Relaxed crystal structures

Nb2NiSeS4 (Cmcm), relaxed in r2SCAN+rVV10:
{"group": "Cmcm", "cell": {"a": 3.419, "b": 12.283, "c": 15.307}, "sites": [["Ni", "4c", 0, 0.2081, 0.25], ["Nb", "8f", 0, 0.2723, 0.6066], ["Se", "4c", 0, 0.8395, 0.25], ["S", "8f", 0, 0.0935, 0.1404], ["S", "8f", 0, 0.3557, 0.0456]]}

Ni2NbSn (Fm-3m), relaxed in r2SCAN+rVV10:
{"group": "Fm-3m", "cell": {"a": 6.129}, "sites": [["Nb", "4a", 0, 0, 0], ["Sn", "4b", 0.5, 0.5, 0.5], ["Ni", "8c", 0.25, 0.25, 0.25]]}

NbGeAs (P4/nmm), relaxed in r2SCAN+rVV10:
{"group": "P4/nmm", "origin": 2, "cell": {"a": 3.576, "c": 7.922}, "sites": [["Ge", "2a", 0.75, 0.25, 0], ["Nb", "2c", 0.25, 0.25, 0.2615], ["As", "2c", 0.25, 0.25, 0.6103]]}

ZrNb2S6 (P63/mcm), relaxed in r2SCAN+rVV10:
{"group": "P6_3/mcm", "cell": {"a": 5.927, "c": 12.142}, "sites": [["Zr", "2a", 0, 0, 0.25], ["Nb", "4c", "1/3", "2/3", 0.25], ["S", "12k", 0.3462, 0, 0.1219]]}

ZrS2 (P63/mmc), relaxed in r2SCAN+rVV10:
{"group": "P6_3/mmc", "cell": {"a": 3.563, "c": 12.22}, "sites": [["Zr", "2b", 0, 0, 0.25], ["S", "4f", "1/3", "2/3", 0.1219]]}

TiNb2S6 (P63/mcm), relaxed in r2SCAN+rVV10:
{"group": "P6_3/mcm", "cell": {"a": 5.795, "c": 12.042}, "sites": [["Ti", "2a", 0, 0, 0.25], ["Nb", "4c", "1/3", "2/3", 0.25], ["S", "12k", 0.3313, 0, 0.1225]]}

TiNbGe4 (F222), relaxed in r2SCAN+rVV10:
{"group": "F222", "cell": {"a": 8.645, "b": 5.007, "c": 8.801}, "sites": [["Ti", "4a", 0, 0, 0], ["Nb", "4c", 0.25, 0.25, 0.25], ["Ge", "8e", 0.3403, 0, 0], ["Ge", "8j", 0.5852, 0.25, 0.25]]}

TiNbSi4 (F222), relaxed in r2SCAN+rVV10:
{"group": "F222", "cell": {"a": 8.288, "b": 4.792, "c": 8.585}, "sites": [["Ti", "4a", 0, 0, 0], ["Nb", "4c", 0.25, 0.25, 0.25], ["Si", "8e", 0.3457, 0, 0], ["Si", "8j", 0.5892, 0.25, 0.25]]}

TaNbSi4 (F222), relaxed in r2SCAN+rVV10:
{"group": "F222", "cell": {"a": 8.475, "b": 4.773, "c": 8.618}, "sites": [["Ta", "4a", 0, 0, 0], ["Nb", "4c", 0.25, 0.25, 0.25], ["Si", "8e", 0.3488, 0, 0], ["Si", "8j", 0.599, 0.25, 0.25]]}

TaNbSi4 (P6222), relaxed in r2SCAN+rVV10:
{"group": "P6_222", "cell": {"a": 4.778, "c": 13.122}, "sites": [["Nb", "3c", 0.5, 0, 0], ["Ta", "3d", 0.5, 0, 0.5], ["Si", "6i", 0.1584, 0.3168, 0], ["Si", "6j", 0.1586, 0.3172, 0.5]]}

TaNbSi4 (Amm2), relaxed in r2SCAN+rVV10:
{"group": "Amm2", "cell": {"a": 3.558, "b": 3.534, "c": 14.191}, "sites": [["Nb", "2a", 0, 0, 0.103], ["Ta", "2b", 0.5, 0, 0.8822], ["Si", "2a", 0, 0, 0.7434], ["Si", "2b", 0.5, 0, 0.2426], ["Si", "2a", 0, 0, 0.4357], ["Si", "2b", 0.5, 0, 0.5496]]}
